Relaxed crystal structures

Mo3Sb4AsTe2 (I4/mmm), relaxed in r2SCAN+rVV10:
{"group": "I4/mmm", "cell": {"a": 9.533, "c": 9.436}, "sites": [["Mo", "4e", 0, 0, 0.3454], ["Mo", "8i", 0.3468, 0, 0], ["As", "4d", 0, 0.5, 0.25], ["Te", "8j", 0.2469, 0.5, 0], ["Sb", "16m", 0.1632, 0.1632, 0.1631]]}

SbAsTe2Se (R3m), relaxed in r2SCAN+rVV10:
{"group": "R3m", "cell": {"a": 4.077, "c": 30.027}, "sites": [["Se", "3a", 0, 0, 0], ["Sb", "3a", 0, 0, 0.3937], ["Te", "3a", 0, 0, 0.7867], ["As", "3a", 0, 0, 0.6117], ["Te", "3a", 0, 0, 0.2267]]}

Nb2MoSb2AsTe4 (I-42m), relaxed in r2SCAN+rVV10:
{"group": "I-42m", "cell": {"a": 9.702, "c": 9.615}, "sites": [["Mo", "4e", 0, 0, 0.3452], ["Nb", "8f", 0.3448, 0, 0], ["As", "4d", 0, 0.5, 0.25], ["Te", "8g", 0.2497, 0, 0.5], ["Sb", "8i", 0.167, 0.167, 0.1682], ["Te", "8i", 0.1605, 0.1605, 0.8367]]}

Nb2MoSb3Te4 (I-42m), relaxed in r2SCAN+rVV10:
{"group": "I-42m", "cell": {"a": 9.713, "c": 9.867}, "sites": [["Mo", "4e", 0, 0, 0.3457], ["Nb", "8f", 0.3407, 0, 0], ["Sb", "4d", 0, 0.5, 0.25], ["Te", "8g", 0.2492, 0, 0.5], ["Sb", "8i", 0.1665, 0.1665, 0.1685], ["Te", "8i", 0.1595, 0.1595, 0.837]]}

SbAsTe2Se (P3m1), relaxed in r2SCAN+rVV10:
{"group": "P3m1", "cell": {"a": 4.067, "c": 10.131}, "sites": [["Se", "1a", 0, 0, 0], ["Sb", "1b", "1/3", "2/3", 0.1799], ["Te", "1c", "2/3", "1/3", 0.3573], ["As", "1c", "2/3", "1/3", 0.8369], ["Te", "1b", "1/3", "2/3", 0.683]]}

SbAsTe2S (P3m1), relaxed in r2SCAN+rVV10:
{"group": "P3m1", "cell": {"a": 4.023, "c": 9.958}, "sites": [["S", "1a", 0, 0, 0], ["Sb", "1b", "1/3", "2/3", 0.1694], ["Te", "1c", "2/3", "1/3", 0.351], ["As", "1c", "2/3", "1/3", 0.8443], ["Te", "1b", "1/3", "2/3", 0.6866]]}

SbAsSe3 (P3m1), relaxed in r2SCAN+rVV10:
{"group": "P3m1", "cell": {"a": 3.892, "c": 9.693}, "sites": [["Se", "1a", 0, 0, 0], ["Sb", "1b", "1/3", "2/3", 0.199], ["Se", "1c", "2/3", "1/3", 0.3656], ["As", "1c", "2/3", "1/3", 0.823], ["Se", "1b", "1/3", "2/3", 0.6793]]}

Sb3AsSe5S (P3m1), relaxed in r2SCAN+rVV10:
{"group": "P3m1", "cell": {"a": 3.935, "c": 19.397}, "sites": [["Se", "1a", 0, 0, 0], ["Sb", "1b", "1/3", "2/3", 0.0982], ["Se", "1c", "2/3", "1/3", 0.1806], ["Se", "1b", "1/3", "2/3", 0.337], ["Sb", "1c", "2/3", "1/3", 0.4188], ["S", "1a", 0, 0, 0.5106], ["Sb", "1b", "1/3", "2/3", 0.6026], ["Se", "1c", "2/3", "1/3", 0.6843], ["Se", "1b", "1/3", "2/3", 0.8413], ["As", "1c", "2/3", "1/3", 0.9121]]}

Ge2SbAsSe2 (P3m1), relaxed in r2SCAN+rVV10:
{"group": "P3m1", "cell": {"a": 3.917, "c": 10.968}, "sites": [["Ge", "1a", 0, 0, 0], ["Se", "1b", "1/3", "2/3", 0.1186], ["Ge", "1c", "2/3", "1/3", 0.3183], ["Se", "1a", 0, 0, 0.4373], ["Sb", "1b", "1/3", "2/3", 0.6863], ["As", "1c", "2/3", "1/3", 0.8205]]}

Ge2SbAsSe2 (P3m1), relaxed in r2SCAN+rVV10:
{"group": "P3m1", "cell": {"a": 3.886, "c": 11.262}, "sites": [["Ge", "1a", 0, 0, 0], ["Se", "1b", "1/3", "2/3", 0.114], ["Se", "1c", "2/3", "1/3", 0.3825], ["Ge", "1a", 0, 0, 0.4948], ["Sb", "1b", "1/3", "2/3", 0.6908], ["As", "1c", "2/3", "1/3", 0.8203]]}

WMo2Sb4AsTe2 (I4/mmm), relaxed in r2SCAN+rVV10:
{"group": "I4/mmm", "cell": {"a": 9.547, "c": 9.422}, "sites": [["W", "4e", 0, 0, 0.345], ["Mo", "8i", 0.3467, 0, 0], ["As", "4d", 0, 0.5, 0.25], ["Te", "8j", 0.2472, 0.5, 0], ["Sb", "16m", 0.1634, 0.1634, 0.1632]]}
